Zr3Ti3N (P1)

This crystal was derived from Zr6N (P-31m; itself a constructed crystal) by replacing 50% of the Zr by Ti in an ordered pattern.

We optimised the atoms and lattice with plane-wave r2SCAN in VASP. For comparison we relaxed it with PBEsol (VASP), the machine-learned potential PET-OMat-S and BEEF-vdW (VASP).

Computing times, on virtual CPUs of a shared Intel Xeon server
Method | k-points | One run
r2SCAN (VASP) | 8×8×7 | not given
r2SCAN (GPAW) | 8×8×7 | 20 min on 8 CPUs
PBEsol (VASP) | 8×8×7 | not given
BEEF-vdW (VASP) | 8×8×7 | not given
PET-OMat-S | n/a | under 1 s on 1 CPU
One run is the wall time to compute the 7-atom cell from scratch, at fixed geometry with those k-points, plus any analysis of its bands, orbitals and charges, which differs between methods.

BEEF-vdW is a GGA with nonlocal correlation for dispersion forces, fitted with surface chemistry in mind. The density of states is a broadened average over interpolated bands, and can be 20% or more from the value at the Fermi level itself.

The crystal is triclinic (P1). Its primitive cell in extended XYZ format, in Å:
7
Lattice="2.9285 0.0594 4.7576 2.5773 -0.0452 -4.5551 0.012 4.9434 0.0544" pbc="T T T"
N 2.57 -0.01 -4.542
Zr 3.431 1.221 -2.907
Zr 2.075 3.742 3.224
Zr 1.87 3.714 -0.058
Ti 3.746 1.304 3.293
Ti 4.608 3.706 1.647
Ti 3.759 1.211 0.316

Method | Formation energy (eV/atom) | Volume per atom (Å³) | Bulk modulus (GPa) | Density of states within 0.4 eV of E_F (states/eV per atom)
r2SCAN | −0.571 | 18.08 | n/a | 0.97
PBEsol | −0.555 | 17.45 | n/a | 1.12
PET-OMat-S | −0.520 | 18.00 | 107 | n/a
BEEF-vdW | −0.466 | 18.10 | n/a | 1.13

It has no band gap in r2SCAN, and the states at the Fermi level are mainly Ti d and Zr d.

At 0 K, PET-OMat-S finds no imaginary vibration in a supercell of 56 atoms. Its r2SCAN energy of mixing from Zr6N and Ti6N in the P-31m structure is +42 meV/atom.